Relaxed structures: P-3m1 MgI2(01-11) on R-3m NaErS2(10-14)

4 cells of MgI2(01-11) on 4 of NaErS2(10-14), with [2-1-10] along [20-2-1]; the film is strained by +0.9% and −4.3% in the plane and +1.1% along its normal. The learned potential PET-MAD placed the film on the substrate, for up to three pairs of terminations. DFT then relaxed up to 6 Å on each side of the interface, with the rest of the substrate held and the rest of the film rigid, and the same atoms of each slab alone.

The interface (28 Er, 48 I, 24 Mg, 28 Na and 56 S atoms), relaxed in r2SCAN+rVV10:
184
Lattice="0 7.9543 0 -15.6559 0 0 0 0 50.4" pbc="T T F"
S -13.696 6.401 6.814
S -9.782 6.401 6.814
S -5.868 6.401 6.814
S -1.954 6.401 6.814
Na -15.653 4.329 6.941
Na -11.739 4.329 6.941
Na -7.825 4.329 6.941
Na -3.911 4.329 6.941
S -13.698 2.152 7.021
S -9.784 2.152 7.021
S -5.87 2.152 7.021
S -1.956 2.152 7.021
Er -11.741 0.222 7.109
Er -7.827 0.222 7.109
Er -3.913 0.222 7.109
Er 0.001 0.222 7.109
Na -13.7 6.241 9.747
Na -9.786 6.241 9.747
Na -5.872 6.241 9.747
Na -1.958 6.241 9.747
S -11.742 0.381 9.754
S -7.828 0.381 9.754
S -3.914 0.381 9.754
S 0 0.381 9.754
Er -13.699 2.307 9.754
Er -9.785 2.307 9.754
Er -5.871 2.307 9.754
Er -1.957 2.307 9.754
S -11.743 4.182 9.847
S -7.829 4.182 9.847
S -3.915 4.182 9.847
S -0.001 4.182 9.847
S -13.699 2.354 12.522
S -9.785 2.354 12.522
S -5.871 2.354 12.522
S -1.957 2.354 12.522
Na -11.742 0.251 12.601
Na -7.828 0.251 12.601
Na -3.914 0.251 12.601
Na 0 0.251 12.601
Er -11.742 4.228 12.601
Er -7.828 4.228 12.601
Er -3.914 4.228 12.601
Er 0 4.228 12.601
S -13.699 6.102 12.68
S -9.785 6.102 12.68
S -5.871 6.102 12.68
S -1.957 6.102 12.68
S -11.742 4.28 15.311
S -7.828 4.28 15.311
S -3.914 4.28 15.311
S 0 4.28 15.311
Na -13.699 2.177 15.39
Na -9.785 2.177 15.39
Na -5.871 2.177 15.39
Na -1.957 2.177 15.39
Er -13.699 6.154 15.39
Er -9.785 6.154 15.39
Er -5.871 6.154 15.39
Er -1.957 6.154 15.39
S -11.742 0.073 15.47
S -7.828 0.073 15.47
S -3.914 0.073 15.47
S 0 0.073 15.47
S -13.699 6.206 18.101
S -9.785 6.206 18.101
S -5.871 6.206 18.101
S -1.957 6.206 18.101
Er -11.742 0.125 18.18
Er -7.828 0.125 18.18
Er -3.914 0.125 18.18
Er 0 0.125 18.18
Na -11.742 4.103 18.18
Na -7.828 4.103 18.18
Na -3.914 4.103 18.18
Na 0 4.103 18.18
S -13.699 1.999 18.259
S -9.785 1.999 18.259
S -5.871 1.999 18.259
S -1.957 1.999 18.259
S -15.644 0.202 20.895
S -11.751 0.202 20.891
S -7.832 0.176 20.892
S -3.908 0.174 20.889
Er -5.87 2.01 20.994
Er -13.698 2.062 20.993
Er -9.787 2.064 20.977
Er -1.951 2.063 20.977
S -15.626 3.946 21.029
S -11.768 3.944 21.023
S -3.952 3.902 21.044
Na -9.773 6.031 20.954
Na -5.871 6.031 21.02
Na -1.961 6.031 20.952
Na -13.699 6.074 20.991
S -7.786 3.906 21.052
S -9.817 2.172 23.643
S -1.909 2.17 23.645
Na -11.646 0.023 23.715
Er -7.894 4.016 23.712
Er -3.841 4.022 23.713
Er -11.676 4.14 23.69
Er -0.059 4.135 23.686
S -9.737 5.861 23.723
S -1.985 5.859 23.718
Na -3.831 7.914 23.723
Na -0.099 0.028 23.765
S -5.878 2.039 23.801
S -13.705 2.244 23.831
Na -7.914 7.918 23.769
S -13.705 5.978 23.921
S -5.879 5.767 24.018
Mg -5.79 1.606 26.388
Mg -13.611 2.282 26.449
Mg -13.614 6.346 26.424
Mg -5.77 5.676 26.546
I -11.629 0.346 26.742
I -3.796 3.617 26.762
I -11.633 4.294 26.769
I -3.796 7.65 26.771
I -0.028 0.427 26.933
I -7.841 3.55 26.854
I -0.009 4.364 26.86
I -7.86 7.543 26.971
I -5.637 1.349 29.796
I -13.473 2.686 29.781
I -5.644 5.302 29.752
I -13.467 6.643 29.759
Mg -15.425 0.741 30.117
Mg -7.599 7.261 30.11
Mg -7.597 3.254 30.219
Mg -15.417 4.729 30.219
I -1.85 2.837 30.341
I -9.675 5.162 30.334
I -9.694 1.191 30.362
I -1.858 6.806 30.355
I -15.128 1.011 33.053
I -7.3 3 33.053
I -15.128 4.988 33.053
I -7.3 6.977 33.053
Mg -9.354 1.022 33.345
Mg -1.526 3.01 33.345
Mg -9.354 4.999 33.345
Mg -1.526 6.988 33.345
I -3.579 1.034 33.638
I -11.407 3.022 33.638
I -3.579 5.011 33.638
I -11.407 6.999 33.638
I -8.986 1.011 36.277
I -1.158 3 36.277
I -8.986 4.988 36.277
I -1.158 6.977 36.277
Mg -3.211 1.022 36.569
Mg -11.039 3.01 36.569
Mg -3.211 4.999 36.569
Mg -11.039 6.988 36.569
I -13.093 1.034 36.862
I -5.265 3.022 36.862
I -13.093 5.011 36.862
I -5.265 6.999 36.862
I -2.87 1.031 39.51
I -10.698 3.019 39.51
I -2.87 5.008 39.51
I -10.698 6.996 39.51
Mg -12.743 1.033 39.794
Mg -4.915 3.021 39.794
Mg -12.743 5.01 39.794
Mg -4.915 6.998 39.794
I -7.013 1.031 39.941
I -14.841 3.02 39.941
I -7.013 5.009 39.941
I -14.841 6.997 39.941
I -12.488 1.033 42.717
I -4.66 3.022 42.717
I -12.488 5.01 42.717
I -4.66 6.999 42.717
Mg -6.814 1.038 42.77
Mg -14.642 3.026 42.77
Mg -6.814 5.015 42.77
Mg -14.642 7.003 42.77
I -0.73 1.036 43.587
I -8.558 3.025 43.587
I -0.73 5.013 43.587
I -8.558 7.002 43.587

The strained slab of P-3m1 MgI2(01-11) alone (48 I and 24 Mg atoms), relaxed in r2SCAN+rVV10:
72
Lattice="0 7.9543 0 -15.6559 0 0 0 0 30.72" pbc="T T F"
I -11.817 1.022 6.746
I -3.992 3.011 6.741
I -11.829 4.998 6.726
I -3.999 6.988 6.728
Mg -5.74 1.022 7.552
I -0.064 1.023 7.6
Mg -13.568 3.01 7.553
I -7.891 3.011 7.602
Mg -5.74 5 7.554
I -0.066 5 7.605
Mg -13.568 6.988 7.555
I -7.894 6.989 7.603
I -5.535 1.022 10.383
I -13.363 3.013 10.384
I -5.533 4.999 10.384
I -13.364 6.988 10.387
Mg -15.464 1.025 10.52
Mg -7.635 3.012 10.52
Mg -15.465 5.001 10.521
Mg -7.634 6.988 10.52
I -9.675 1.021 10.813
I -1.851 3.011 10.813
I -9.677 5 10.812
I -1.849 6.989 10.812
I -15.115 1.016 13.46
I -7.287 3.005 13.46
I -15.115 4.993 13.46
I -7.287 6.982 13.46
Mg -9.341 1.027 13.752
Mg -1.513 3.016 13.752
Mg -9.341 5.004 13.752
Mg -1.513 6.993 13.752
I -3.566 1.039 14.045
I -11.394 3.027 14.045
I -3.566 5.016 14.045
I -11.394 7.004 14.045
I -8.973 1.016 16.684
I -1.145 3.005 16.684
I -8.973 4.993 16.684
I -1.145 6.982 16.684
Mg -3.199 1.027 16.976
Mg -11.027 3.016 16.976
Mg -3.199 5.004 16.976
Mg -11.027 6.993 16.976
I -13.08 1.039 17.269
I -5.252 3.027 17.269
I -13.08 5.016 17.269
I -5.252 7.004 17.269
I -2.857 1.036 19.918
I -10.685 3.024 19.918
I -2.857 5.013 19.918
I -10.685 7.002 19.918
Mg -12.73 1.038 20.201
Mg -4.902 3.026 20.201
Mg -12.73 5.015 20.201
Mg -4.902 7.004 20.201
I -7 1.036 20.348
I -14.828 3.025 20.348
I -7 5.014 20.348
I -14.828 7.002 20.348
I -12.475 1.038 23.124
I -4.647 3.027 23.124
I -12.475 5.015 23.124
I -4.647 7.004 23.124
Mg -6.801 1.043 23.178
Mg -14.629 3.031 23.178
Mg -6.801 5.02 23.178
Mg -14.629 7.009 23.178
I -0.718 1.041 23.994
I -8.546 3.03 23.994
I -0.718 5.019 23.994
I -8.546 7.007 23.994
